Relaxed crystal structures

CuCdMn2O6 (C2/m), relaxed in r2SCAN+U:
{"group": "C2/m", "cell": {"a": 5.175, "b": 8.522, "c": 5.794, "beta": 110.78}, "sites": [["Cu", "2a", 0, 0, 0], ["Cd", "2d", 0, 0.5, 0.5], ["Mn", "4g", 0, 0.333, 0], ["O", "4i", 0.6907, 0, 0.2048], ["O", "8j", 0.2504, 0.1698, 0.1783]]}
